Relaxed crystal structures

Mg2V2O7 (P-1), relaxed in r2SCAN:
{"group": "P-1", "cell": {"a": 4.93, "b": 5.407, "c": 10.593, "alpha": 101.01, "beta": 102.38, "gamma": 98.56}, "sites": [["Mg", "2i", 0.012, 0.2896, 0.084], ["Mg", "2i", 0.0738, 0.2869, 0.5832], ["V", "2i", 0.3575, 0.2905, 0.8634], ["V", "2i", 0.4621, 0.1524, 0.3598], ["O", "2i", 0.1325, 0.4599, 0.7863], ["O", "2i", 0.1925, 0.0784, 0.933], ["O", "2i", 0.2095, 0.0543, 0.4379], ["O", "2i", 0.2642, 0.6147, 0.5402], ["O", "2i", 0.2929, 0.5813, 0.0449], ["O", "2i", 0.317, 0.2636, 0.2345], ["O", "2i", 0.3981, 0.1193, 0.7096]]}

Mg2As2O7 (C2), relaxed in r2SCAN:
{"group": "C2", "cell": {"a": 6.567, "b": 8.533, "c": 4.769, "beta": 103.59}, "sites": [["Mg", "2a", 0, 0, 0], ["Mg", "2a", 0, 0.3773, 0], ["As", "4c", 0.2311, 0.6954, 0.4019], ["O", "2b", 0, 0.7346, 0.5], ["O", "4c", 0.0997, 0.1876, 0.2742], ["O", "4c", 0.2207, 0.5297, 0.2152], ["O", "4c", 0.242, 0.8559, 0.2028]]}

MgV2O6 (C2/m), relaxed in r2SCAN:
{"group": "C2/m", "cell": {"a": 9.327, "b": 3.439, "c": 6.784, "beta": 111.58}, "sites": [["Mg", "2a", 0, 0, 0], ["V", "4i", 0.1952, 0, 0.6596], ["O", "4i", 0.0416, 0, 0.7267], ["O", "4i", 0.3085, 0, 0.4364], ["O", "4i", 0.3488, 0, 0.8853]]}
